Relaxed surfaces of TaB2 (P6/mmm)

Miller indices refer to the conventional cell with roughly a = 3.1 Å, c = 3.2 Å. A slab's termination, or an adsorbate's site, needn't be the most stable one. Unless it was free, the lattice is the bulk crystal's, which may come from another functional.

A (10-11) slab with O added as an adsorbate (B24OTa12), relaxed in RPBE with the first 18 atoms held:
37
Lattice="4.6719 4.2929 0 -4.6719 4.2929 0 0 0 21.8947" pbc="T T F"
B -3.115 5.145 6.242
B 0 5.145 6.242
B 3.115 5.145 6.242
B 0 0.214 6.567
Ta 0 2.672 6.647
B -1.557 4.507 6.567
B 1.557 4.507 6.567
Ta -1.557 6.964 6.647
Ta 1.557 6.964 6.647
B -1.557 3.389 8.308
B 1.557 3.389 8.308
B 0 7.682 8.308
Ta -3.115 5.226 8.66
Ta 0 5.226 8.66
Ta 3.115 5.226 8.66
B 0 2.786 8.978
B -1.557 7.079 8.978
B 1.557 7.079 8.978
B -0.004 1.628 10.419
B -1.553 5.921 10.42
B 1.557 5.925 10.409
Ta -1.554 3.485 10.725
Ta 1.558 3.487 10.747
Ta -0.003 7.778 10.725
B -3.114 5.331 11.111
B 0.014 5.319 11.085
B 3.1 5.319 11.085
B -3.114 4.192 12.713
B -0.023 4.279 12.664
B 3.138 4.279 12.664
Ta 1.558 6.09 12.741
Ta 0.015 1.786 12.773
Ta -1.572 6.079 12.774
B -1.55 3.609 13.146
B -0.006 7.903 13.146
B 1.558 3.743 13.285
O 1.556 2.552 14.112
